Relaxed structures from a DFT study of these cases:
- the reaction Hf* + PMe3(g) → Hf(PMe3)* at the added Hf atom (originally bonded to 6 F) on HfF4(100) with one added HfF4 unit
- the reaction Hf(PMe3)* + 4 F* → HfF4(PMe3)(g) at the added Hf atom (originally bonded to 6 F) on HfF4(100) with one added HfF4 unit
- the reaction Hf* + 4 F* → HfF4(g) at the added Hf atom (originally bonded to 6 F) on HfF4(100) with one added HfF4 unit
- the reaction Hf* + 4 F* + PMe3(g) → HfF4(PMe3)(g) at the added Hf atom (originally bonded to 6 F) on HfF4(100) with one added HfF4 unit
- the etch reaction HfF4(s) + PMe3(g) → HfF4(PMe3)(g) of bulk HfF4 (C2/c)
- the added Hf atom (originally bonded to 6 F) carrying 1 PMe3 on HfF4(100) with one added HfF4 unit

They can include metastable forms and reference structures, such as a clean host or a free molecule. Learned potentials proposed many of the starting structures, and made any amorphous part.

A slab (C3F132H9Hf33P), relaxed in r2SCAN+rVV10 with the first 54 atoms held:
178
Lattice="12.5099 0 0 -3.1301 12.1119 0 0 0 35" pbc="T T F"
F 6.862 3.337 6
F -0.847 4.198 6.009
F -0.958 9.393 6
F 3.844 10.254 6.009
F 12.185 1.041 6.611
F 3.534 3.062 6.595
F 4.365 7.097 6.611
F 8.224 9.118 6.595
F 9.27 5.714 6.898
F 1.45 11.769 6.898
F 7.005 0.626 7.086
F -0.815 6.682 7.086
F 9.272 3.13 7.294
F 1.452 9.186 7.294
Hf 7.364 2.529 7.61
Hf 10.753 4.718 7.566
Hf -0.456 8.585 7.61
Hf 2.933 10.774 7.566
F 1.586 2.205 8.095
F 6.276 8.261 8.095
F 4.196 5.037 8.199
F 8.885 11.093 8.199
F 5.468 2.561 8.308
F 10.158 8.617 8.308
F 11.482 2.902 8.389
F 3.661 8.958 8.389
Hf -0.117 1.059 8.47
Hf 3.429 3.119 8.461
Hf 4.573 7.115 8.47
Hf 8.118 9.175 8.461
F 7.421 4.031 8.985
F -0.319 5.206 9.028
F -0.399 10.087 8.985
F 4.371 11.262 9.028
F 1.973 4.347 9.243
F 6.662 10.404 9.243
F 10.512 0.708 9.254
F 3.602 1.217 9.28
F 8.157 1.512 9.276
F 6.129 6.044 9.302
F 2.691 6.764 9.254
F 8.292 7.274 9.28
F 0.337 7.568 9.277
F -1.691 12.1 9.302
F 9.638 5.04 9.384
F 1.818 11.096 9.384
F 0.243 1.979 10.409
F 4.248 3.604 10.396
Hf 7.881 5.522 10.368
Hf 1.084 5.927 10.354
F 4.932 8.034 10.409
F 8.938 9.661 10.396
Hf 0.06 11.578 10.368
Hf 5.774 11.983 10.354
F 7.175 0.326 11.425
F 6.289 4.593 11.421
F 2.77 5.389 11.432
F -0.662 6.38 11.411
F 0.853 9.929 11.4
F 5.281 10.253 11.445
F -1.522 10.653 11.415
F 7.442 11.44 11.425
F 4.667 0.391 11.495
F 2.288 0.932 11.51
F 9.457 1.523 11.508
F 8.681 3.911 11.456
F 0.611 4.201 11.474
F 9.35 6.426 11.527
F 6.974 6.972 11.52
F 1.63 7.555 11.527
F -0.021 0.387 12.286
Hf 0.914 2.268 12.336
Hf 4.385 4.42 12.318
F 4.694 6.433 12.337
Hf 5.608 8.328 12.33
F 7.475 9.127 12.348
Hf 9.072 10.48 12.299
F 2.794 3.075 12.39
F 5.197 2.573 12.726
F 3.615 8.596 12.735
F 9.862 8.624 12.729
F 11.438 2.584 12.767
F 2.575 10.797 12.957
Hf 5.968 0.703 13.12
F 7.566 2.049 13.13
Hf 9.423 2.866 13.122
F 10.333 4.76 13.149
Hf 10.656 6.778 13.143
F -0.261 8.144 13.123
Hf 1.619 8.942 13.085
F -0.137 5.765 13.84
F 8.036 4.22 13.938
F 5.654 4.763 13.945
F 5.596 9.687 13.92
F 0.321 10.334 13.859
F -2.144 10.824 13.898
F 4.058 0.545 13.96
F 9.738 0.935 13.983
F 1.55 1.157 13.984
F 0.968 3.573 14.005
F 3.155 4.906 14.029
F 8.692 6.606 14.003
F 6.28 7.281 14.037
F 7.881 10.927 13.969
F 4.441 11.829 14.022
F 1.911 7.115 14.083
F 2.442 9.402 15.019
Hf -0.663 11.71 15.043
F 6.106 1.442 15.079
F 10.033 3.145 15.065
Hf 1.401 5.298 15.078
Hf 7.15 5.685 15.075
F -1.724 7.42 15.064
Hf 6.159 11.312 15.09
F -0.958 9.804 15.89
F 6.993 9.675 16.05
F 2.835 1.322 16.111
F -0.257 4.377 16.068
F 8.424 0.779 16.203
F 6.709 3.874 16.167
F 8.831 5.149 16.174
F 5.394 6.039 16.17
F 0.429 6.732 16.169
F 4.543 10.444 16.189
F 1.081 11.316 16.152
F -2.261 11.921 16.33
F 2.184 3.865 16.415
F 2.801 6.282 16.372
F 7.547 7.221 16.425
F 7.602 12.051 16.379
Hf 2.6 10.203 16.927
Hf 6.96 1.992 16.976
Hf 10.436 4.097 16.977
F 11.308 2.209 17.087
Hf -0.902 8.06 17.111
F 1.095 8.846 17.059
F 4.925 2.333 17.167
F 6.298 0.032 17.328
F 10.753 6.105 17.254
F 9.612 8.449 17.276
F 8.747 2.946 17.384
F 3.62 8.5 17.549
Hf 3.024 2.565 17.825
Hf 4.181 6.52 17.821
Hf 12.1 0.465 17.899
F 1.057 1.979 17.92
Hf 7.565 8.735 17.876
F 4.089 4.516 17.968
F 8.563 10.542 18.136
F 5.953 7.251 18.366
F -0.912 9.809 18.374
F 3.408 0.666 18.513
F 6.111 9.798 18.528
F 1.758 10.609 18.699
F 10.682 4.053 18.841
F -0.321 7.42 18.799
F 6.834 2.098 18.853
F -2.086 11.95 19.184
F 10.933 0.782 19.34
F 3.339 6.569 19.495
F 8.218 8.049 19.522
F 2.768 3.058 19.618
Hf -0.148 11.094 19.83
H 10.179 7.816 20.696
H 8.371 10.241 20.695
F 0.841 9.878 20.918
F 3.052 0.37 21.123
C -1.888 8.209 21.608
P -1.901 10.02 21.585
C 8.872 10.541 21.613
H -0.853 7.873 21.667
H 8.823 11.627 21.692
H 10.06 7.836 22.467
H 8.353 10.09 22.461
C -1.275 10.491 23.223
H -0.242 10.159 23.314
H -1.3 11.575 23.323
H -1.88 10.031 24.008

A slab (C3F132H9Hf33P), relaxed in r2SCAN+rVV10 with the first 54 atoms held:
178
Lattice="12.5099 0 0 -3.1301 12.1119 0 0 0 35" pbc="T T F"
F 6.862 3.337 6
F -0.847 4.198 6.009
F -0.958 9.393 6
F 3.844 10.254 6.009
F 12.185 1.041 6.611
F 3.534 3.062 6.595
F 4.365 7.097 6.611
F 8.224 9.118 6.595
F 9.27 5.714 6.898
F 1.45 11.769 6.898
F 7.005 0.626 7.086
F -0.815 6.682 7.086
F 9.272 3.13 7.294
F 1.452 9.186 7.294
Hf 7.364 2.529 7.61
Hf 10.753 4.718 7.566
Hf -0.456 8.585 7.61
Hf 2.933 10.774 7.566
F 1.586 2.205 8.095
F 6.276 8.261 8.095
F 4.196 5.037 8.199
F 8.885 11.093 8.199
F 5.468 2.561 8.308
F 10.158 8.617 8.308
F 11.482 2.902 8.389
F 3.661 8.958 8.389
Hf -0.117 1.059 8.47
Hf 3.429 3.119 8.461
Hf 4.573 7.115 8.47
Hf 8.118 9.175 8.461
F 7.421 4.031 8.985
F -0.319 5.206 9.028
F -0.399 10.087 8.985
F 4.371 11.262 9.028
F 1.973 4.347 9.243
F 6.662 10.404 9.243
F 10.512 0.708 9.254
F 3.602 1.217 9.28
F 8.157 1.512 9.276
F 6.129 6.044 9.302
F 2.691 6.764 9.254
F 8.292 7.274 9.28
F 0.337 7.568 9.277
F -1.691 12.1 9.302
F 9.638 5.04 9.384
F 1.818 11.096 9.384
F 0.243 1.979 10.409
F 4.248 3.604 10.396
Hf 7.881 5.522 10.368
Hf 1.084 5.927 10.354
F 4.932 8.034 10.409
F 8.938 9.661 10.396
Hf 0.06 11.578 10.368
Hf 5.774 11.983 10.354
F 7.176 0.331 11.432
F 8.68 3.903 11.448
F 6.289 4.593 11.422
F 2.777 5.397 11.429
F -0.673 6.355 11.401
F 5.286 10.258 11.449
F -1.537 10.658 11.389
F 7.452 11.452 11.424
F 4.673 0.406 11.487
F 2.289 0.935 11.499
F 9.445 1.521 11.512
F 0.619 4.202 11.474
F 9.34 6.417 11.547
F 6.975 6.977 11.514
F 1.634 7.561 11.519
F 0.825 9.959 11.453
F -0.012 0.389 12.322
Hf 0.916 2.267 12.335
Hf 4.386 4.422 12.318
F 4.696 6.438 12.349
Hf 5.609 8.329 12.327
F 7.47 9.139 12.346
Hf 9.075 10.481 12.299
F 2.793 3.083 12.381
F 3.616 8.605 12.712
F 9.848 8.617 12.717
F 5.184 2.569 12.755
F 11.433 2.583 12.758
F -0.262 8.138 13.038
F 2.54 10.795 12.965
Hf 5.96 0.694 13.122
Hf 9.421 2.867 13.118
F 10.341 4.76 13.146
Hf 10.668 6.785 13.144
Hf 1.626 8.929 13.105
F 7.561 2.048 13.172
F 4.027 0.474 13.946
F 8.039 4.257 13.905
F 5.653 4.773 13.945
F -0.145 5.772 13.852
F 5.596 9.667 13.932
F -2.074 10.792 13.851
F 9.744 0.926 13.983
F 1.619 1.19 13.967
F 0.953 3.573 13.998
F 3.151 4.908 14.022
F 6.323 7.277 14.022
F 7.904 10.924 13.99
F 4.439 11.802 13.998
F 8.759 6.619 14.072
F 1.905 7.117 14.093
F 0.34 10.193 14.065
F 2.565 9.399 15.009
F 6.054 1.38 15.084
F 10.012 3.145 15.062
Hf 1.401 5.276 15.083
Hf 7.159 5.69 15.077
F -1.64 7.557 15.054
Hf 6.151 11.305 15.09
Hf -0.686 11.713 15.071
F -2.487 12.107 16.025
F 8.356 0.793 16.149
F 6.694 3.849 16.125
F -0.26 4.347 16.078
F 7.005 9.673 16.052
F -1.084 9.988 16.131
F 8.794 5.116 16.202
F 5.403 6.045 16.163
F 0.435 6.691 16.152
F 4.562 10.458 16.227
F 1.113 11.341 16.175
F 2.785 1.223 16.266
F 2.205 3.834 16.39
F 2.807 6.254 16.379
F 7.563 7.224 16.436
F 7.478 12.063 16.461
F 1.057 8.863 16.888
Hf 2.609 10.201 16.912
Hf 6.916 1.988 16.973
Hf 10.418 4.082 16.978
F 11.286 2.207 17.091
F 4.878 2.338 17.101
Hf -0.877 8.031 17.115
F 10.726 6.105 17.182
F 9.645 8.428 17.337
F 6.286 0.018 17.408
F 8.729 2.916 17.385
F 3.587 8.477 17.56
Hf 12.135 0.458 17.814
Hf 4.203 6.518 17.811
Hf 3.014 2.608 17.88
Hf 7.585 8.74 17.901
F 1.045 2.036 17.964
F 4.122 4.512 17.959
F 8.563 10.555 18.12
F 5.967 7.241 18.365
F 6.104 9.78 18.527
F -0.792 9.543 18.597
F -1.789 11.794 18.566
F -0.116 7.187 18.657
F 1.75 10.416 18.715
F 3.53 0.841 18.763
F 6.756 2.182 18.84
F 10.647 4.089 18.841
F 11.276 0.803 19.447
F 3.413 6.535 19.516
F 8.226 8.061 19.549
F 2.677 3.236 19.623
Hf -0.135 11.118 19.813
H 1.362 7.295 20.504
H -1.499 7.409 20.641
F 1.24 11.759 20.962
F -1.492 11.482 21.084
C 1.435 7.864 21.427
H 2.378 8.41 21.432
P 0.052 9.024 21.523
C -1.442 7.995 21.558
H 10.184 8.63 21.624
H 1.416 7.175 22.274
H -1.418 7.318 22.413
C 0.162 9.744 23.186
H 1.069 10.342 23.256
H -0.694 10.398 23.35
H 0.177 8.959 23.944

A slab (C3F132H9Hf33P), relaxed in r2SCAN+rVV10 with the first 54 atoms held:
178
Lattice="12.5099 0 0 -3.1301 12.1119 0 0 0 35" pbc="T T F"
F 6.862 3.337 6
F -0.847 4.198 6.009
F -0.958 9.393 6
F 3.844 10.254 6.009
F 12.185 1.041 6.611
F 3.534 3.062 6.595
F 4.365 7.097 6.611
F 8.224 9.118 6.595
F 9.27 5.714 6.898
F 1.45 11.769 6.898
F 7.005 0.626 7.086
F -0.815 6.682 7.086
F 9.272 3.13 7.294
F 1.452 9.186 7.294
Hf 7.364 2.529 7.61
Hf 10.753 4.718 7.566
Hf -0.456 8.585 7.61
Hf 2.933 10.774 7.566
F 1.586 2.205 8.095
F 6.276 8.261 8.095
F 4.196 5.037 8.199
F 8.885 11.093 8.199
F 5.468 2.561 8.308
F 10.158 8.617 8.308
F 11.482 2.902 8.389
F 3.661 8.958 8.389
Hf -0.117 1.059 8.47
Hf 3.429 3.119 8.461
Hf 4.573 7.115 8.47
Hf 8.118 9.175 8.461
F 7.421 4.031 8.985
F -0.319 5.206 9.028
F -0.399 10.087 8.985
F 4.371 11.262 9.028
F 1.973 4.347 9.243
F 6.662 10.404 9.243
F 10.512 0.708 9.254
F 3.602 1.217 9.28
F 8.157 1.512 9.276
F 6.129 6.044 9.302
F 2.691 6.764 9.254
F 8.292 7.274 9.28
F 0.337 7.568 9.277
F -1.691 12.1 9.302
F 9.638 5.04 9.384
F 1.818 11.096 9.384
F 0.243 1.979 10.409
F 4.248 3.604 10.396
Hf 7.881 5.522 10.368
Hf 1.084 5.927 10.354
F 4.932 8.034 10.409
F 8.938 9.661 10.396
Hf 0.06 11.578 10.368
Hf 5.774 11.983 10.354
F 7.175 0.329 11.421
F 6.29 4.592 11.422
F 2.77 5.387 11.432
F -0.662 6.386 11.409
F 0.855 9.922 11.389
F 5.281 10.253 11.448
F -1.521 10.654 11.415
F 7.441 11.438 11.424
F 4.664 0.393 11.497
F 2.287 0.933 11.509
F 9.458 1.521 11.513
F 8.683 3.911 11.457
F 0.609 4.202 11.474
F 9.35 6.426 11.525
F 6.975 6.971 11.522
F 1.63 7.551 11.532
F -0.025 0.388 12.281
Hf 0.913 2.269 12.336
Hf 4.385 4.42 12.318
F 4.695 6.432 12.333
Hf 5.607 8.326 12.33
Hf 9.071 10.481 12.298
F 2.795 3.075 12.392
F 7.474 9.126 12.351
F 5.198 2.573 12.728
F 3.617 8.592 12.736
F 9.863 8.626 12.729
F 11.437 2.585 12.771
F 2.586 10.796 12.937
Hf 5.973 0.702 13.118
F 7.566 2.05 13.128
Hf 9.423 2.868 13.125
Hf 10.655 6.779 13.141
F -0.26 8.149 13.137
Hf 1.621 8.946 13.083
F 10.332 4.762 13.151
F -0.132 5.764 13.828
F 0.325 10.361 13.819
F 8.034 4.221 13.941
F 5.652 4.765 13.949
F 5.595 9.681 13.926
F -2.152 10.832 13.896
F 4.073 0.55 13.969
F 9.732 0.94 13.997
F 1.549 1.151 13.977
F 0.968 3.571 14.007
F 3.153 4.911 14.028
F 8.682 6.607 13.998
F 6.269 7.279 14.044
F 7.873 10.927 13.967
F 4.444 11.826 14.02
F 1.914 7.124 14.092
F 2.439 9.427 15.01
Hf -0.655 11.705 15.032
F 6.119 1.434 15.082
F 10.032 3.152 15.069
Hf 1.398 5.303 15.076
Hf 7.148 5.688 15.079
F -1.736 7.4 15.062
Hf 6.153 11.304 15.092
F -0.946 9.78 15.82
F 2.832 1.347 16.074
F -0.264 4.372 16.067
F 6.992 9.687 16.068
F 8.426 0.761 16.227
F 6.715 3.865 16.162
F 8.823 5.154 16.179
F 5.394 6.019 16.189
F 0.419 6.724 16.163
F 4.533 10.446 16.194
F 1.066 11.31 16.172
F -2.236 11.904 16.343
F 2.176 3.867 16.412
F 2.799 6.275 16.384
F 7.539 7.227 16.434
F 7.616 12.058 16.365
Hf 2.595 10.197 16.941
Hf 6.962 1.987 16.979
Hf 10.432 4.109 16.979
F 1.106 8.831 17.028
F 11.288 2.204 17.094
Hf -0.905 8.073 17.101
F 4.927 2.348 17.152
F 6.274 0.033 17.346
F 10.741 6.11 17.257
F 9.607 8.477 17.269
F 8.748 2.946 17.384
F 3.631 8.489 17.54
Hf 3.026 2.558 17.797
Hf 4.183 6.518 17.832
Hf 12.102 0.469 17.868
F 1.049 1.977 17.898
Hf 7.568 8.734 17.902
F 4.051 4.508 18.002
F 8.542 10.567 18.16
F -0.88 9.859 18.274
F 3.386 0.644 18.423
F 5.96 7.236 18.384
F 6.096 9.788 18.532
F 10.695 4.046 18.84
F -0.319 7.435 18.776
F 1.801 10.517 18.752
F 6.828 2.113 18.853
F -2.045 11.934 19.148
F 11.063 0.813 19.407
F 3.36 6.581 19.516
F 2.768 2.945 19.627
F 8.241 8.089 19.55
Hf -0.147 11.113 19.801
F 0.187 9.502 20.743
F 4.104 0.101 20.883
H 8.604 10.824 21.079
H 0.211 1.348 21.399
H 9.455 9.413 21.726
C 9.23 10.466 21.897
P -1.743 11.43 21.937
C 0.869 1.035 22.211
H 1.747 1.683 22.219
H 8.682 10.573 22.834
H 0.334 1.132 23.157
H -0.58 9.882 23.346
C -0.876 10.927 23.444
H 0.027 11.53 23.546
H -1.506 11.054 24.326

A slab (C3F132H9Hf33P), relaxed in r2SCAN+rVV10 with the first 54 atoms held:
178
Lattice="12.5099 0 0 -3.1301 12.1119 0 0 0 35" pbc="T T F"
F 6.862 3.337 6
F -0.847 4.198 6.009
F -0.958 9.393 6
F 3.844 10.254 6.009
F 12.185 1.041 6.611
F 3.534 3.062 6.595
F 4.365 7.097 6.611
F 8.224 9.118 6.595
F 9.27 5.714 6.898
F 1.45 11.769 6.898
F 7.005 0.626 7.086
F -0.815 6.682 7.086
F 9.272 3.13 7.294
F 1.452 9.186 7.294
Hf 7.364 2.529 7.61
Hf 10.753 4.718 7.566
Hf -0.456 8.585 7.61
Hf 2.933 10.774 7.566
F 1.586 2.205 8.095
F 6.276 8.261 8.095
F 4.196 5.037 8.199
F 8.885 11.093 8.199
F 5.468 2.561 8.308
F 10.158 8.617 8.308
F 11.482 2.902 8.389
F 3.661 8.958 8.389
Hf -0.117 1.059 8.47
Hf 3.429 3.119 8.461
Hf 4.573 7.115 8.47
Hf 8.118 9.175 8.461
F 7.421 4.031 8.985
F -0.319 5.206 9.028
F -0.399 10.087 8.985
F 4.371 11.262 9.028
F 1.973 4.347 9.243
F 6.662 10.404 9.243
F 10.512 0.708 9.254
F 3.602 1.217 9.28
F 8.157 1.512 9.276
F 6.129 6.044 9.302
F 2.691 6.764 9.254
F 8.292 7.274 9.28
F 0.337 7.568 9.277
F -1.691 12.1 9.302
F 9.638 5.04 9.384
F 1.818 11.096 9.384
F 0.243 1.979 10.409
F 4.248 3.604 10.396
Hf 7.881 5.522 10.368
Hf 1.084 5.927 10.354
F 4.932 8.034 10.409
F 8.938 9.661 10.396
Hf 0.06 11.578 10.368
Hf 5.774 11.983 10.354
F 7.183 0.309 11.448
F 6.287 4.598 11.419
F 2.77 5.403 11.441
F -0.68 6.394 11.383
F 5.29 10.248 11.437
F -1.529 10.645 11.384
F 7.44 11.441 11.439
F 4.691 0.393 11.473
F 2.296 0.93 11.504
F 9.457 1.534 11.495
F 8.672 3.916 11.462
F 0.613 4.208 11.477
F 9.352 6.432 11.51
F 6.977 6.976 11.518
F 1.603 7.574 11.516
F 0.837 9.957 11.454
F -0.02 0.388 12.284
Hf 0.923 2.253 12.35
Hf 4.386 4.422 12.312
F 4.693 6.437 12.346
Hf 5.61 8.331 12.322
Hf 9.093 10.484 12.311
F 2.794 3.084 12.377
F 7.481 9.134 12.366
F 5.197 2.58 12.725
F 3.611 8.62 12.692
F 9.867 8.621 12.745
F 11.441 2.584 12.767
F 2.547 10.795 13.018
Hf 5.936 0.702 13.133
F 7.564 2.033 13.141
Hf 9.421 2.856 13.113
F 10.323 4.755 13.146
Hf 10.654 6.766 13.111
Hf 1.617 8.939 13.108
F -0.263 8.13 13.154
F -0.116 5.754 13.758
F 3.992 0.543 13.886
F 5.671 4.764 13.939
F 5.587 9.692 13.909
F -2.058 10.847 13.853
F 9.74 0.918 13.958
F 1.572 1.166 13.984
F 0.973 3.577 14.008
F 8.042 4.192 13.962
F 3.183 4.873 14.05
F 8.66 6.593 13.954
F 1.975 7.068 13.996
F 6.274 7.29 14.036
F 0.354 10.261 14.022
F 7.913 10.933 13.996
F 4.416 11.821 14.035
Hf 1.404 5.325 15.021
F 6.069 1.465 15.086
F 10.056 3.128 15.053
Hf 7.158 5.69 15.057
F -1.774 7.309 15.065
F 2.545 9.27 15.054
Hf 6.152 11.31 15.06
Hf -0.652 11.724 15.169
F -1.129 9.725 15.869
F 1.425 11.434 15.878
F -0.278 4.488 16.023
F 0.45 6.87 15.996
F 6.994 9.671 16.025
F 8.364 0.785 16.142
F 2.879 1.466 16.06
F 5.37 6.077 16.131
F -2.5 12.079 16.06
F 6.717 3.906 16.2
F 8.866 5.163 16.152
F 4.561 10.421 16.2
F 2.117 3.927 16.42
F 2.768 6.315 16.377
F 7.523 7.202 16.421
F 7.472 12.087 16.43
Hf 10.448 4.09 16.947
Hf 2.632 10.236 16.881
Hf 6.959 2.002 16.976
F 11.423 2.25 17.007
Hf -0.932 8.012 17.045
F 0.984 9.068 17.009
F 4.94 2.326 17.184
F 9.57 8.344 17.226
F 8.779 2.919 17.338
F 10.769 6.092 17.323
F -0.463 11.522 17.307
F 6.364 0.015 17.453
F 3.525 8.509 17.645
Hf 12.08 0.46 17.81
Hf 3.027 2.68 17.789
Hf 4.194 6.544 17.774
F 1.147 1.823 17.928
F 4.174 4.531 17.859
Hf 7.577 8.745 17.858
F 8.63 10.533 18
F 5.943 7.318 18.331
F 6.155 9.86 18.51
F 0.027 7.296 18.562
F -1.144 9.494 18.582
F 1.698 10.648 18.749
F 10.688 3.999 18.812
F 3.575 1.041 18.895
F 6.869 2.169 18.855
F 10.883 0.808 19.219
F -2.183 11.844 19.233
F 2.457 3.482 19.403
Hf -0.242 11.185 19.355
F 3.508 6.461 19.524
F 8.241 8.115 19.523
H 1.547 7.575 20.231
H -1.269 7.418 20.495
H 2.502 8.757 21.148
F -0.304 12.054 21.051
C 1.596 8.15 21.152
P 0.135 9.211 21.266
C -1.272 8.067 21.369
H -2.214 8.616 21.389
H 1.634 7.461 21.998
H -1.19 7.457 22.271
C 0.238 9.941 22.926
H 1.095 10.612 22.982
H -0.658 10.527 23.125
H 0.34 9.154 23.675
